Relaxed structures from a DFT study of an O vacancy in amorphous In-Ga-Zn oxide (In:Ga:Zn = 3:2:1)

They can include metastable forms and reference structures, such as a clean host or a free molecule. Learned potentials proposed many of the starting structures, and made any amorphous part.

A periodic cell (Ga24In36O101Zn12, charge +2), relaxed in HSE06:
173
Lattice="12.9878 0 0 0 12.9878 0 0 0 12.9878" pbc="T T T"
O 10.052 11.566 0.032
O 0.721 11.886 0.016
In 0.497 4.572 0.262
Ga 10.386 0.484 0.425
O 9.134 5.839 0.419
O 9.14 9.058 0.465
O 12.266 9.743 0.574
In 2.754 11.996 0.841
O 0.517 2.591 0.85
Ga 0.045 8.15 0.878
O 2.413 5.704 0.983
O 5.205 0.535 1.077
In 7.061 1.51 1.079
Ga 3.975 4.462 1.083
O 11.619 6.964 1.191
O 6.5 8.043 1.309
O 7.423 3.593 1.429
O 5.265 5.673 1.413
Ga 12.547 11.337 1.459
In 8.517 7.498 1.605
In 5.916 10.093 1.552
O 9.962 1.885 1.683
Zn 9.429 10.459 1.778
O 11.661 12.929 1.814
O 3.985 10.833 2.031
O 12.233 4.615 2.104
O 7.641 11.132 2.125
In 2.002 2.418 2.309
In 11.829 2.526 2.344
O 3.967 3.145 2.388
O 1.049 8.089 2.411
O 2.732 0.46 2.693
O 0.961 11.048 2.712
O 11.015 10.538 2.848
Ga 11.394 6.044 2.908
In 1.941 6.351 3.02
In 4.791 0.657 3.114
Ga 7.207 4.37 3.075
O 7.549 6.175 3.085
In 5.594 7.103 3.086
O 6.956 1.049 3.21
Zn 9.067 1.67 3.426
O 1.799 4.329 3.387
O 9.178 8.196 3.434
O 0.406 1.764 3.56
O 5.442 9.243 3.584
Zn 10.866 12.307 3.631
Ga 1.072 9.444 3.686
O 3.824 6.414 3.937
Ga 3.941 10.484 3.885
O 11.962 7.39 4.044
In 7.394 11.973 3.985
In 1.294 12.751 4.031
Zn 3.925 4.312 4.069
O 10.04 5.511 4.066
O 8.222 3.274 4.221
O 10.843 2.607 4.315
O 5.85 4.335 4.344
O 2.769 9.036 4.336
O 5.276 11.905 4.312
In 10.842 9.109 4.382
O 9.2 12.968 4.447
Ga 8.568 6.896 4.688
O 12.366 12.626 4.885
O 4.67 1.544 5.045
O 2.754 11.563 5.021
Ga 9.734 3.977 5.064
Zn 1.23 4.446 5.245
O 1.283 6.429 5.237
O 6.535 7.452 5.241
Ga 6.198 9.27 5.335
O 0.131 9.656 5.256
O 7.601 10.412 5.382
In 12.371 1.773 5.516
In 6.498 2.596 5.491
O 10.463 10.679 5.684
O 2.997 3.746 5.76
Zn 12.496 6.924 5.83
In 3.032 7.466 5.776
O 1.527 1.013 5.899
Ga 3.141 1.929 5.961
O 8.197 5.503 5.992
O 9.416 7.932 6.105
O 12.904 3.649 6.338
Zn 4.557 12.01 6.329
Zn 9.071 0.271 6.432
O 4.866 9.949 6.393
Ga 11.749 11.707 6.401
In 6.14 5.737 6.511
In 1.705 10.487 6.522
O 8.085 1.906 6.677
O 11.037 0.491 6.887
O 10.166 3.647 6.862
O 4.126 6.186 6.933
In 8.948 9.834 6.926
O 5.699 3.703 7.089
O 11.406 6.204 7.227
O 2.413 8.757 7.322
Ga 11.717 4.424 7.494
O 5.728 0.016 7.571
In 9.278 6.305 7.621
O 0.147 11.568 7.624
In 3.694 4.272 7.711
O 3.249 1.879 7.815
O 2.955 11.814 7.793
O 8.729 11.894 7.822
In 1.598 0.423 7.979
Ga 8.73 2.947 8.085
Zn 4.23 9.601 8.162
O 12.95 1.731 8.383
O 7.344 9.603 8.391
O 10.55 9.958 8.357
Ga 11.267 0.954 8.664
O 6.144 6.189 8.71
In 6.742 11.644 8.739
In 5.171 1.67 8.785
O 8.534 4.653 8.764
O 1.973 4.4 8.912
Zn 1.742 8.444 9.178
O 9.994 2.091 9.345
O 7.161 2.402 9.288
Ga 0.678 3.161 9.298
O 12.091 4.225 9.341
O 0.12 7.421 9.267
O 9.275 7.554 9.261
Ga 9.702 11.327 9.374
In 11.298 8.38 9.488
O 4.645 3.678 9.593
O 3.759 8.383 9.645
O 4.974 10.801 9.622
Ga 12.931 11.354 9.619
O 11.233 12.389 9.613
In 6.687 4.46 9.809
Ga 4.995 7.066 9.792
Ga 7.92 8.652 9.868
O 1.551 10.281 9.853
In 3.136 11.886 10.084
O 1.115 12.85 10.069
Zn 12.983 5.872 10.335
O 7.992 12.462 10.319
O 4.299 0.643 10.38
O 8.991 10.06 10.707
O 12.095 10.068 10.681
In 2.981 4.246 10.824
O 6.355 8.086 10.815
In 8.002 1.507 10.981
O 1.092 2.802 11.024
In 10.928 3.15 11.061
O 4.077 6.101 11.158
In 4.762 9.64 11.415
O 11.044 7.653 11.494
O 1.44 5.58 11.617
O 8.994 3.281 11.722
O 6.859 5.261 11.76
Zn 1.161 10.107 11.851
O 11.746 4.879 11.991
O 3.16 10.913 11.994
In 0.678 0.973 12.069
O 11.508 1.378 12.093
O 6.403 2.176 12.137
In 10.682 9.659 12.186
In 8.068 11.452 12.222
In 4.444 1.504 12.293
Ga 2.664 6.97 12.397
O 1.258 8.19 12.483
O 3.683 3.477 12.586
Ga 10.735 6.306 12.641
O 6.237 10.623 12.56
In 5.761 6.802 12.671
O 4.12 8.124 12.773
O 8.479 0.525 12.867
O 2.586 0.834 12.888
Ga 8.048 4.379 12.851

A periodic cell (Ga24In36O101Zn12), relaxed in r2SCAN:
173
Lattice="12.9878 0 0 0 12.9878 0 0 0 12.9878" pbc="T T T"
In 0.246 4.344 0.121
O 10.2 11.453 0.127
O 0.662 11.821 0.054
O 9.04 9.154 0.449
Ga 10.307 0.307 0.464
O 12.365 9.506 0.66
O 0.658 2.385 0.809
In 2.706 11.954 0.84
Ga 0.298 7.969 0.909
O 2.937 5.876 0.982
Ga 4.228 4.514 1.084
O 5.475 0.644 1.151
In 7.416 1.47 1.195
O 0.125 6.154 1.426
O 10.615 6.76 1.361
O 6.63 8.116 1.44
O 7.528 3.582 1.458
O 11.551 3.953 1.502
O 5.659 5.589 1.472
Ga 12.516 11.214 1.513
In 5.983 10.143 1.587
In 8.683 7.507 1.71
O 9.583 1.47 1.793
Zn 9.411 10.436 1.878
O 11.7 12.923 1.908
O 4.012 10.843 2.015
O 7.684 11.268 2.157
In 11.839 2.068 2.273
In 2.057 2.499 2.32
Ga 11.52 5.535 2.388
O 4.015 3.269 2.477
O 1.129 8.248 2.549
O 2.808 0.497 2.579
O 1.042 11.105 2.698
In 1.909 6.326 2.817
O 11.104 10.499 2.801
Ga 7.301 4.457 3.048
In 4.845 0.748 3.116
In 5.608 7.141 3.065
O 1.463 4.344 3.17
O 7.695 6.248 3.198
O 6.966 1.215 3.558
O 0.514 1.746 3.59
O 9.032 8.442 3.582
O 5.457 9.304 3.619
Zn 9.101 1.676 3.667
Ga 1.155 9.576 3.787
Zn 10.866 12.176 3.762
O 3.803 6.399 3.885
Ga 3.99 10.562 3.873
In 1.365 12.794 4.011
Zn 4.044 4.387 4.129
In 7.434 12.017 4.074
O 8.481 3.487 4.154
O 11.061 5.423 4.176
O 10.938 2.444 4.259
In 10.99 8.91 4.314
O 5.343 11.948 4.253
O 5.969 4.346 4.382
O 2.829 9.156 4.499
O 9.254 12.911 4.53
Ga 8.295 7.199 4.839
Ga 10.075 4.008 4.938
O 12.427 12.617 4.858
O 1.106 6.474 5.022
O 2.913 11.72 5.02
O 4.638 1.503 5.089
Zn 1.116 4.476 5.055
Zn 12.139 6.869 5.337
O 6.401 7.519 5.275
In 6.597 2.523 5.416
Ga 6.15 9.364 5.395
O 0.395 10.073 5.414
O 7.586 10.462 5.468
In 12.425 1.725 5.595
O 2.925 3.773 5.631
O 10.596 10.621 5.588
In 2.894 7.372 5.732
O 1.532 0.989 5.939
Ga 3.094 1.96 5.915
O 8.191 5.612 5.934
Ga 12.132 11.355 6.217
Zn 4.646 12.212 6.247
O 0.004 3.653 6.325
O 9.233 7.979 6.264
Zn 9.239 0.269 6.473
In 6.135 5.659 6.475
O 4.89 10.13 6.477
O 8.219 1.915 6.607
In 2.074 10.548 6.627
O 10.267 3.729 6.781
O 4.074 6.071 6.841
O 11.13 0.553 6.881
In 9.07 9.926 6.908
O 5.71 3.598 7.063
O 11.419 6.308 7.092
Ga 11.823 4.561 7.409
O 2.525 8.679 7.352
O 5.883 0.066 7.489
In 9.32 6.294 7.597
In 3.642 4.197 7.688
O 0.28 11.603 7.676
O 3.298 1.931 7.771
O 8.836 11.9 7.812
O 3.116 11.954 7.871
In 1.64 0.455 8.031
Ga 8.877 2.937 8.016
Zn 4.417 9.627 8.23
O 0.026 1.756 8.399
O 7.417 9.609 8.406
O 10.669 9.972 8.389
Ga 11.352 0.922 8.644
O 6.168 6.207 8.633
In 5.258 1.694 8.69
O 8.567 4.626 8.687
In 6.82 11.659 8.704
O 2.033 4.224 9.067
O 7.25 2.343 9.239
O 12.101 4.392 9.228
Zn 1.839 8.427 9.19
O 10.07 2.069 9.333
O 9.383 7.486 9.311
Ga 0.553 3.228 9.365
O 0.228 7.408 9.398
Ga 9.784 11.349 9.404
In 11.382 8.356 9.512
O 4.686 3.677 9.55
Ga 0.022 11.332 9.618
In 6.715 4.412 9.658
O 3.914 8.447 9.665
O 5.075 10.873 9.683
O 11.327 12.393 9.676
Ga 5.108 7.071 9.82
Ga 8.05 8.634 9.837
O 1.66 10.288 9.806
O 1.179 12.861 10.132
In 3.227 11.975 10.204
O 8.136 12.366 10.273
O 4.525 0.682 10.385
Zn 12.93 5.895 10.504
O 9.139 9.994 10.715
O 6.524 8.038 10.814
O 12.24 10.04 10.766
In 8.097 1.443 10.933
In 3.138 4.31 10.887
O 3.989 6.191 11.043
O 0.259 2.764 11.118
In 11.004 3.036 11.135
In 4.845 9.633 11.427
O 6.486 5.05 11.63
O 11.089 7.604 11.563
O 9.019 3.249 11.686
O 1.435 5.365 11.706
Zn 1.199 10.012 11.793
O 11.541 4.976 11.861
O 3.172 10.825 12.02
In 0.62 0.872 12.132
O 6.62 2.289 12.233
In 8.176 11.271 12.217
O 11.41 1.256 12.3
In 4.645 1.498 12.344
In 10.779 9.556 12.275
Ga 10.336 6.241 12.529
Ga 2.939 6.994 12.453
O 1.5 8.157 12.497
O 2.722 0.66 12.608
O 3.784 3.431 12.647
O 6.267 10.656 12.582
O 8.477 0.332 12.731
Ga 7.734 4.159 12.679
In 6.225 6.854 12.72
O 4.457 8.084 12.79
O 8.52 6.002 12.948

A periodic cell (Ga24In36O101Zn12), relaxed in HSE06:
173
Lattice="12.9878 0 0 0 12.9878 0 0 0 12.9878" pbc="T T T"
In 0.214 4.328 0.097
O 10.143 11.449 0.116
O 0.69 11.823 0.088
Ga 10.281 0.295 0.477
O 9.081 9.103 0.476
O 12.376 9.506 0.661
O 0.669 2.386 0.801
In 2.738 11.976 0.83
Ga 0.316 7.967 0.91
O 2.924 5.915 0.965
Ga 4.21 4.546 1.062
O 5.469 0.697 1.167
In 7.409 1.494 1.187
O 5.632 5.631 1.42
O 0.115 6.152 1.4
O 10.587 6.694 1.366
O 7.513 3.596 1.459
O 11.565 3.917 1.495
O 6.653 8.118 1.456
Ga 12.529 11.205 1.538
In 5.998 10.13 1.584
In 8.691 7.485 1.739
O 9.55 1.446 1.796
Zn 9.396 10.435 1.855
O 11.682 12.904 1.911
O 4.031 10.861 2.005
O 7.673 11.25 2.183
In 11.855 2.038 2.258
In 2.05 2.497 2.321
Ga 11.541 5.502 2.371
O 3.969 3.318 2.451
O 2.823 0.502 2.598
O 1.129 8.22 2.559
O 1.029 11.084 2.736
In 1.905 6.3 2.811
O 11.086 10.492 2.799
In 5.608 7.132 3.047
In 4.859 0.728 3.131
Ga 7.338 4.436 3.075
O 1.416 4.337 3.152
O 7.664 6.238 3.208
O 6.968 1.207 3.587
O 0.52 1.705 3.574
O 9.022 8.406 3.603
O 5.454 9.302 3.605
Zn 9.097 1.659 3.671
Ga 1.169 9.547 3.797
Zn 10.878 12.15 3.801
O 3.807 6.389 3.862
Ga 3.996 10.559 3.859
In 1.381 12.78 4.016
Zn 4.067 4.383 4.128
In 7.439 12.013 4.078
O 10.963 2.4 4.236
O 8.536 3.494 4.152
O 11.115 5.386 4.158
In 10.973 8.892 4.284
O 5.351 11.94 4.258
O 5.986 4.288 4.365
O 2.85 9.14 4.486
O 9.252 12.894 4.541
Ga 10.145 3.97 4.912
Ga 8.257 7.198 4.863
O 12.453 12.577 4.891
O 1.127 6.466 5.022
O 2.917 11.698 5.017
O 4.64 1.49 5.092
Zn 1.127 4.469 5.05
Zn 12.151 6.866 5.324
O 6.369 7.528 5.273
In 6.584 2.517 5.44
Ga 6.144 9.372 5.379
O 0.436 10.015 5.442
O 7.583 10.461 5.468
In 12.442 1.698 5.582
O 2.929 3.757 5.623
O 10.62 10.589 5.592
In 2.898 7.365 5.723
O 1.546 0.981 5.934
Ga 3.103 1.953 5.919
O 8.134 5.639 5.967
Ga 12.18 11.268 6.207
O 12.966 3.636 6.284
O 9.198 7.981 6.283
Zn 4.669 12.205 6.25
Zn 9.247 0.289 6.477
In 6.113 5.677 6.508
O 4.896 10.133 6.478
O 8.2 1.925 6.624
In 2.111 10.536 6.627
O 10.256 3.753 6.764
O 4.055 6.049 6.817
O 11.113 0.648 6.876
In 9.073 9.927 6.901
O 5.69 3.615 7.056
O 11.408 6.295 7.066
O 2.544 8.672 7.346
Ga 11.827 4.556 7.385
O 5.869 0.072 7.522
In 9.326 6.294 7.59
In 3.638 4.186 7.686
O 0.284 11.586 7.678
O 3.304 1.917 7.769
O 8.849 11.896 7.805
O 3.103 11.946 7.882
In 1.636 0.444 8.023
Ga 8.885 2.958 8.008
Zn 4.456 9.64 8.243
O 0.052 1.75 8.403
O 7.423 9.634 8.412
O 10.664 9.963 8.389
Ga 11.36 0.954 8.637
O 6.12 6.21 8.649
In 5.238 1.695 8.72
O 8.544 4.638 8.673
In 6.841 11.675 8.699
O 2.043 4.192 9.067
O 7.224 2.357 9.249
O 12.134 4.407 9.19
Zn 1.831 8.445 9.175
O 10.083 2.103 9.333
O 9.388 7.497 9.298
Ga 0.548 3.222 9.38
O 0.209 7.436 9.406
Ga 9.803 11.35 9.385
O 4.673 3.694 9.549
In 11.372 8.372 9.535
In 6.698 4.421 9.644
Ga 0.021 11.34 9.621
O 11.329 12.409 9.645
O 3.94 8.476 9.677
O 5.093 10.906 9.686
Ga 8.065 8.649 9.829
O 1.647 10.289 9.831
Ga 5.112 7.091 9.86
O 1.187 12.856 10.136
In 3.227 11.983 10.196
O 8.128 12.4 10.256
O 4.5 0.699 10.408
Zn 12.922 5.878 10.463
O 9.136 10.019 10.71
O 6.548 8.05 10.813
O 12.214 10.065 10.775
In 8.055 1.465 10.937
In 3.13 4.357 10.882
O 0.188 2.718 11.104
O 3.959 6.236 11.067
In 10.973 3.002 11.176
In 4.876 9.677 11.418
O 6.491 5.076 11.604
O 11.063 7.612 11.569
O 8.994 3.239 11.699
O 1.374 5.288 11.666
Zn 1.203 10.033 11.806
O 11.492 4.955 11.852
O 3.202 10.858 12.012
In 0.619 0.869 12.146
O 6.597 2.305 12.241
In 8.168 11.318 12.168
O 11.403 1.237 12.338
In 10.774 9.556 12.292
In 4.625 1.532 12.355
Ga 10.317 6.239 12.525
Ga 3.013 7.084 12.499
O 1.533 8.178 12.516
O 2.716 0.687 12.635
O 3.787 3.465 12.621
O 6.301 10.656 12.59
O 8.455 0.354 12.718
Ga 7.707 4.167 12.675
In 6.285 6.877 12.718
O 4.528 8.139 12.788
O 8.495 6.013 12.942

A periodic cell (Ga24In36O101Zn12), relaxed in r2SCAN:
173
Lattice="12.9878 0 0 0 12.9878 0 0 0 12.9878" pbc="T T T"
O 10.214 11.473 0.121
O 0.711 11.785 0.145
In 0.294 4.412 0.162
O 8.992 9.207 0.439
Ga 10.325 0.319 0.487
O 0.669 2.423 0.819
O 12.321 9.481 0.816
In 2.767 11.98 0.805
O 2.909 5.858 0.881
Ga 4.211 4.512 1.024
Ga 0.443 8.06 0.997
O 5.457 0.638 1.144
In 7.41 1.448 1.205
O 10.535 6.744 1.346
O 5.631 5.604 1.4
O 6.564 8.143 1.392
O 7.502 3.567 1.464
O 11.599 4.018 1.534
O 0.127 6.25 1.473
In 8.609 7.507 1.627
Ga 12.532 11.203 1.609
In 5.981 10.178 1.657
O 9.58 1.462 1.812
Zn 9.349 10.522 1.83
O 11.742 12.957 1.926
O 3.981 10.82 2.015
O 7.647 11.332 2.192
In 11.883 2.115 2.269
In 2.086 2.443 2.317
O 4.024 3.263 2.417
Ga 11.535 5.627 2.395
O 1.587 8.322 2.417
O 2.798 0.429 2.599
In 1.974 6.313 2.792
O 10.957 10.625 2.837
O 0.881 10.957 2.919
In 5.591 7.116 3.006
In 4.851 0.65 3.121
O 1.484 4.325 3.108
Ga 7.326 4.435 3.058
O 7.649 6.246 3.168
O 8.901 8.449 3.493
O 6.961 1.209 3.575
O 0.541 1.708 3.6
O 5.36 9.245 3.631
Zn 9.117 1.7 3.682
Zn 10.899 12.316 3.774
O 3.853 6.35 3.883
Ga 0.906 9.308 3.921
Ga 3.872 10.475 3.85
O 12.364 8.148 4.029
In 1.34 12.716 4.043
O 8.536 3.516 4.146
Zn 4.084 4.339 4.092
In 7.454 12.027 4.133
O 10.98 2.465 4.25
O 11.066 5.494 4.181
O 5.371 11.857 4.234
In 10.632 9.147 4.347
O 6 4.301 4.387
O 9.255 12.949 4.567
O 2.714 9.131 4.675
Ga 8.261 7.206 4.799
Ga 10.131 4.033 4.919
Zn 1.176 4.382 5.002
O 2.962 11.712 5.009
O 12.415 12.608 4.951
O 4.649 1.401 5.103
O 1.242 6.364 5.051
O 6.42 7.532 5.309
In 6.589 2.475 5.423
Zn 12.301 6.737 5.357
Ga 6.099 9.369 5.388
O 7.598 10.397 5.458
In 12.437 1.712 5.612
O 2.97 3.696 5.587
O 0.437 10.065 5.668
O 10.569 10.706 5.712
In 2.962 7.308 5.765
O 1.534 0.95 5.949
Ga 3.107 1.889 5.919
O 8.221 5.665 5.917
O 9.455 8.029 6.06
Zn 4.668 12.202 6.21
O 0.038 3.638 6.307
Ga 12.183 11.313 6.31
Zn 9.238 0.27 6.515
In 6.173 5.627 6.488
O 4.858 10.095 6.529
O 8.228 1.932 6.616
In 2.258 10.45 6.609
O 10.28 3.788 6.77
O 11.079 0.697 6.925
O 4.117 6.007 6.851
O 11.486 6.295 7.047
In 9.042 9.899 6.976
O 5.718 3.553 7.051
Ga 11.872 4.543 7.405
O 5.868 0.037 7.497
In 9.394 6.268 7.534
O 2.624 8.586 7.502
In 3.646 4.139 7.662
O 3.305 1.901 7.777
O 0.188 11.722 7.815
O 8.786 11.901 7.829
O 3.086 11.953 7.875
In 1.604 0.429 8.043
Ga 8.899 2.946 8.022
Zn 4.579 9.246 8.256
O 7.409 9.596 8.397
O 10.665 10.025 8.413
O 0.042 1.76 8.458
O 6.263 6.186 8.596
Ga 11.357 0.944 8.689
In 5.272 1.685 8.7
O 8.61 4.638 8.68
In 6.761 11.623 8.717
O 2.04 4.222 9.041
Zn 1.489 8.492 9.039
O 7.259 2.358 9.247
O 12.113 4.393 9.225
O 9.344 7.53 9.18
O 10.065 2.092 9.38
Ga 0.573 3.236 9.406
O 0.042 7.38 9.36
Ga 9.743 11.392 9.422
O 4.705 3.668 9.527
Ga 5.066 7.284 9.49
In 6.731 4.439 9.645
In 11.268 8.413 9.573
O 5.012 10.694 9.653
Ga 12.96 11.372 9.687
O 1.643 10.239 9.812
O 11.263 12.438 9.759
Ga 8.035 8.635 9.852
In 3.24 11.904 10.12
O 1.183 12.829 10.213
O 8.072 12.358 10.281
O 4.572 0.6 10.38
Zn 12.877 5.885 10.506
O 3.815 6.431 10.696
O 9.142 9.995 10.705
In 3.199 4.433 10.814
O 6.547 8.082 10.84
O 12.237 10.058 10.832
In 8.113 1.457 10.932
O 0.253 2.794 11.154
In 11.006 3.049 11.18
In 4.941 9.66 11.501
O 6.396 5.016 11.621
O 10.945 7.626 11.554
O 9.011 3.275 11.711
O 1.435 5.417 11.672
Zn 1.235 10.05 11.808
O 11.549 5.002 11.88
O 3.213 10.842 11.992
In 0.635 0.893 12.162
O 6.626 2.284 12.242
In 8.189 11.276 12.208
O 11.434 1.277 12.344
In 4.646 1.515 12.309
Ga 2.854 6.993 12.329
O 1.439 8.184 12.425
In 10.804 9.553 12.358
O 3.806 3.471 12.547
Ga 10.293 6.221 12.53
In 6.184 6.853 12.639
O 8.498 0.343 12.725
O 2.724 0.73 12.663
Ga 7.662 4.138 12.676
O 4.399 8.046 12.683
O 6.27 10.734 12.652
O 8.455 6.005 12.899

A periodic cell (Ga24In36O101Zn12), relaxed in HSE06:
173
Lattice="12.9878 0 0 0 12.9878 0 0 0 12.9878" pbc="T T T"
In 0.277 4.392 0.125
O 10.165 11.472 0.121
O 0.724 11.801 0.183
Ga 10.299 0.314 0.494
O 9.029 9.162 0.469
O 0.7 2.426 0.811
O 12.329 9.486 0.818
In 2.779 11.984 0.796
O 2.907 5.88 0.866
Ga 4.204 4.53 1.002
Ga 0.442 8.053 1.003
O 5.469 0.681 1.162
In 7.408 1.474 1.173
O 5.613 5.635 1.352
O 10.521 6.686 1.355
O 6.581 8.139 1.393
O 7.491 3.583 1.462
O 11.616 3.972 1.51
O 0.123 6.235 1.451
In 8.617 7.482 1.646
Ga 12.539 11.201 1.63
In 5.998 10.162 1.65
O 9.509 1.415 1.812
Zn 9.344 10.512 1.821
O 11.718 12.952 1.935
O 4 10.826 1.993
O 7.642 11.306 2.209
In 11.927 2.087 2.255
In 2.099 2.442 2.317
O 4.004 3.298 2.397
Ga 11.554 5.579 2.37
O 1.559 8.292 2.441
O 2.823 0.434 2.609
In 1.973 6.291 2.778
O 10.946 10.621 2.846
O 0.874 10.952 2.946
In 5.587 7.109 2.977
In 4.87 0.636 3.131
O 1.472 4.317 3.099
Ga 7.356 4.421 3.079
O 7.615 6.242 3.179
O 8.913 8.41 3.507
O 6.956 1.205 3.631
O 0.565 1.681 3.586
O 5.364 9.239 3.614
Zn 9.105 1.691 3.682
Ga 3.885 10.472 3.822
Zn 10.909 12.304 3.8
O 3.86 6.343 3.855
Ga 0.915 9.306 3.944
In 1.359 12.71 4.047
O 8.6 3.535 4.126
Zn 4.108 4.338 4.091
O 12.364 8.187 4.089
In 7.468 12.025 4.126
O 11.008 2.423 4.216
O 11.134 5.45 4.159
O 5.391 11.846 4.22
O 6.02 4.245 4.377
In 10.616 9.147 4.351
O 9.257 12.937 4.577
O 2.74 9.121 4.659
Ga 8.226 7.218 4.823
Ga 10.201 3.999 4.891
Zn 1.196 4.376 5.001
O 1.256 6.357 5.045
O 2.987 11.707 4.983
O 12.434 12.596 4.967
O 4.642 1.36 5.124
Zn 12.314 6.724 5.349
O 6.396 7.549 5.323
Ga 6.092 9.383 5.374
In 6.567 2.459 5.451
O 7.594 10.403 5.458
In 12.45 1.696 5.599
O 2.982 3.677 5.58
In 2.968 7.295 5.749
O 0.51 10.08 5.704
O 10.607 10.679 5.732
O 1.54 0.942 5.949
Ga 3.108 1.881 5.932
O 8.179 5.697 5.948
O 9.43 8.042 6.073
Zn 4.705 12.231 6.175
O 0.016 3.628 6.271
Ga 12.225 11.287 6.312
Zn 9.242 0.29 6.518
In 6.161 5.638 6.519
O 4.849 10.107 6.521
O 8.213 1.945 6.627
In 2.357 10.428 6.577
O 10.278 3.796 6.746
O 4.104 5.982 6.82
O 11.065 0.776 6.921
O 5.7 3.565 7.044
O 11.469 6.28 7.026
In 9.044 9.911 6.976
Ga 11.871 4.536 7.386
O 5.849 0.042 7.528
In 9.394 6.278 7.532
O 2.633 8.566 7.481
In 3.649 4.129 7.663
O 3.301 1.891 7.782
O 0.119 11.774 7.848
O 8.788 11.905 7.823
O 3.05 11.941 7.888
In 1.584 0.41 8.035
Ga 8.914 2.964 8.009
Zn 4.605 9.261 8.267
O 7.412 9.618 8.4
O 10.637 10.021 8.437
O 0.057 1.754 8.471
O 6.223 6.173 8.613
Ga 11.362 0.956 8.685
In 5.246 1.681 8.731
O 8.594 4.646 8.661
In 6.766 11.633 8.712
O 2.051 4.195 9.046
Zn 1.47 8.509 8.997
O 7.234 2.365 9.25
O 12.146 4.406 9.192
O 9.338 7.536 9.178
O 10.078 2.12 9.377
Ga 0.57 3.231 9.417
O 0.015 7.412 9.363
Ga 9.734 11.401 9.418
O 4.696 3.675 9.526
Ga 5.063 7.291 9.52
In 6.722 4.436 9.639
In 11.249 8.428 9.597
O 5.016 10.724 9.662
Ga 12.937 11.39 9.705
Ga 8.037 8.649 9.848
O 1.611 10.243 9.813
O 11.234 12.462 9.765
In 3.224 11.906 10.116
O 1.173 12.826 10.237
O 8.051 12.378 10.263
O 4.536 0.611 10.398
Zn 12.877 5.88 10.474
O 3.809 6.438 10.731
O 9.121 10.015 10.714
In 3.193 4.451 10.809
O 6.558 8.091 10.84
In 8.08 1.475 10.923
O 12.211 10.081 10.851
O 0.208 2.771 11.15
In 10.983 3.022 11.214
In 4.955 9.692 11.495
O 6.422 5.035 11.604
O 10.931 7.639 11.565
O 8.995 3.263 11.721
O 1.406 5.38 11.651
Zn 1.234 10.042 11.798
O 11.519 4.988 11.864
O 3.215 10.853 11.98
In 0.641 0.891 12.174
O 6.604 2.287 12.236
In 8.179 11.312 12.177
In 4.633 1.531 12.318
Ga 2.892 7.033 12.349
O 11.437 1.277 12.392
O 1.456 8.189 12.447
In 10.798 9.558 12.377
O 3.809 3.487 12.527
Ga 10.289 6.223 12.526
In 6.207 6.869 12.627
O 8.489 0.36 12.689
O 2.727 0.735 12.682
Ga 7.665 4.161 12.678
O 4.434 8.08 12.669
O 6.295 10.726 12.656
O 8.454 6.012 12.9
